Relaxed structures: Im-3m Ta(110) on Pnma PtGe(011)

11 cells of Ta(110) on 2 of PtGe(011), with [3-3-1] along [01-1]; the film is strained by +0.4% and −3.1% in the plane and +1.7% along its normal. The learned potential PET-MAD placed the film on the substrate, for up to three pairs of terminations. DFT then relaxed up to 6 Å on each side of the interface, with the rest of the substrate held and the rest of the film rigid, and the same atoms of each slab alone.

The interface (Ge32Pt32Ta55), relaxed in r2SCAN+rVV10:
119
Lattice="0 7.1339 0 -11.5136 0 0 0 0 35.84" pbc="T T F"
Ge -6.751 3.074 6.619
Ge -0.994 3.074 6.619
Ge -7.636 6.644 6.618
Ge -1.879 6.644 6.618
Pt -8.636 1.638 7.549
Pt -2.88 1.638 7.549
Pt -5.758 5.206 7.554
Pt -0.001 5.206 7.554
Pt -5.815 0.985 7.769
Pt -0.058 0.985 7.769
Pt -8.576 4.552 7.768
Pt -2.819 4.552 7.768
Ge -10.445 3.094 8.562
Ge -4.688 3.094 8.562
Ge -9.701 6.663 8.564
Ge -3.944 6.663 8.564
Ge -7.512 1.337 9.715
Ge -1.755 1.337 9.715
Ge -6.88 4.902 9.718
Ge -1.123 4.902 9.718
Pt -8.674 3.409 10.615
Pt -2.917 3.409 10.615
Pt -11.477 6.978 10.617
Pt -5.72 6.978 10.617
Pt -5.762 2.833 10.905
Pt -0.005 2.833 10.905
Pt -8.631 6.4 10.904
Pt -2.874 6.4 10.904
Ge -9.705 1.363 11.822
Ge -3.948 1.363 11.822
Ge -10.444 4.93 11.822
Ge -4.687 4.93 11.822
Ge -7.566 3.243 12.85
Ge -1.809 3.243 12.85
Ge -6.827 6.81 12.85
Ge -1.07 6.81 12.85
Pt -5.752 1.771 13.697
Pt -0.015 1.772 13.705
Pt -8.621 5.351 13.802
Pt -2.828 5.362 13.874
Pt -5.736 4.713 13.987
Pt -0.002 4.748 14.046
Pt -2.844 1.138 14.099
Pt -8.657 1.189 14.096
Ge -3.824 3.253 14.892
Ge -4.7 6.838 14.94
Ge -9.788 3.256 15.018
Ge -10.439 6.853 15.007
Ge -6.985 1.49 15.965
Ge -1.163 1.525 16.067
Ge -7.562 5.063 16.077
Ge -1.78 5.258 16.223
Pt -5.519 3.541 16.586
Pt -0.009 3.701 16.91
Pt -5.86 6.552 17.168
Pt -11.384 6.757 17.361
Pt -2.748 0.106 17.585
Pt -8.447 0.188 17.593
Pt -2.64 2.937 17.622
Ge -10.204 1.896 17.842
Pt -7.837 3.102 17.805
Ge -3.996 5.022 17.829
Ge -4.881 1.563 17.916
Ge -9.554 5.035 17.888
Ta -6.862 1.131 19.813
Ta -0.611 2.452 19.756
Ta -5.762 3.757 19.754
Ta -7.809 5.621 19.873
Ta -4.709 6.435 19.916
Ta -1.539 7.015 19.916
Ta -9.994 0.37 19.962
Ta -2.585 4.487 20
Ta -11.12 5.002 19.973
Ta -3.592 1.874 20.088
Ta -9.052 3.062 20.082
Ta -8.375 0.82 22.24
Ta -7.336 3.429 22.222
Ta -4.231 4.092 22.249
Ta -6.296 6.02 22.247
Ta -0.02 0.172 22.296
Ta -5.281 1.487 22.254
Ta -2.085 2.147 22.294
Ta -10.532 2.761 22.292
Ta -1.076 4.747 22.324
Ta -9.444 5.359 22.26
Ta -3.168 6.686 22.289
Ta -9.971 0.515 24.62
Ta -6.831 1.163 24.62
Ta -3.69 1.812 24.62
Ta -0.55 2.461 24.62
Ta -8.924 3.109 24.62
Ta -5.784 3.758 24.62
Ta -2.644 4.406 24.62
Ta -11.017 5.055 24.62
Ta -7.877 5.703 24.62
Ta -4.737 6.352 24.62
Ta -1.597 7 24.62
Ta -0.028 0.191 27.013
Ta -8.402 0.84 27.013
Ta -5.262 1.488 27.013
Ta -2.122 2.137 27.013
Ta -10.495 2.785 27.013
Ta -7.355 3.434 27.013
Ta -4.215 4.082 27.013
Ta -1.075 4.731 27.013
Ta -9.449 5.379 27.013
Ta -6.309 6.028 27.013
Ta -3.168 6.676 27.013
Ta -9.975 0.512 29.264
Ta -6.835 1.161 29.264
Ta -3.695 1.809 29.264
Ta -0.555 2.458 29.264
Ta -8.928 3.106 29.264
Ta -5.788 3.755 29.264
Ta -2.648 4.403 29.264
Ta -11.022 5.052 29.264
Ta -7.882 5.701 29.264
Ta -4.742 6.349 29.264
Ta -1.602 6.998 29.264

The strained slab of Im-3m Ta(110) alone (Ta55), relaxed in r2SCAN+rVV10:
55
Lattice="0 7.1339 0 -11.5136 0 0 0 0 22.4" pbc="T T F"
Ta -9.95 0.523 6.601
Ta -6.81 1.171 6.601
Ta -3.67 1.82 6.601
Ta -0.53 2.469 6.601
Ta -8.903 3.117 6.601
Ta -5.763 3.765 6.601
Ta -2.623 4.414 6.601
Ta -10.997 5.063 6.601
Ta -7.857 5.711 6.601
Ta -4.717 6.359 6.601
Ta -1.577 7.008 6.601
Ta -0.006 0.199 8.872
Ta -8.38 0.847 8.872
Ta -5.24 1.496 8.872
Ta -2.1 2.144 8.872
Ta -10.473 2.793 8.872
Ta -7.333 3.441 8.872
Ta -4.193 4.09 8.872
Ta -1.053 4.738 8.872
Ta -9.427 5.387 8.872
Ta -6.287 6.035 8.872
Ta -3.146 6.684 8.872
Ta -9.95 0.523 11.202
Ta -6.81 1.171 11.202
Ta -3.67 1.82 11.202
Ta -0.53 2.468 11.202
Ta -8.903 3.117 11.202
Ta -5.763 3.765 11.202
Ta -2.623 4.414 11.202
Ta -10.997 5.062 11.202
Ta -7.856 5.711 11.202
Ta -4.716 6.359 11.202
Ta -1.576 7.008 11.202
Ta -0.008 0.199 13.595
Ta -8.381 0.847 13.595
Ta -5.241 1.496 13.595
Ta -2.101 2.144 13.595
Ta -10.475 2.793 13.595
Ta -7.335 3.442 13.595
Ta -4.194 4.09 13.595
Ta -1.054 4.739 13.595
Ta -9.428 5.387 13.595
Ta -6.288 6.036 13.595
Ta -3.148 6.684 13.595
Ta -9.954 0.52 15.845
Ta -6.814 1.168 15.845
Ta -3.674 1.817 15.845
Ta -0.534 2.466 15.845
Ta -8.908 3.114 15.845
Ta -5.768 3.763 15.845
Ta -2.628 4.411 15.845
Ta -11.001 5.06 15.845
Ta -7.861 5.708 15.845
Ta -4.721 6.357 15.845
Ta -1.581 7.005 15.845
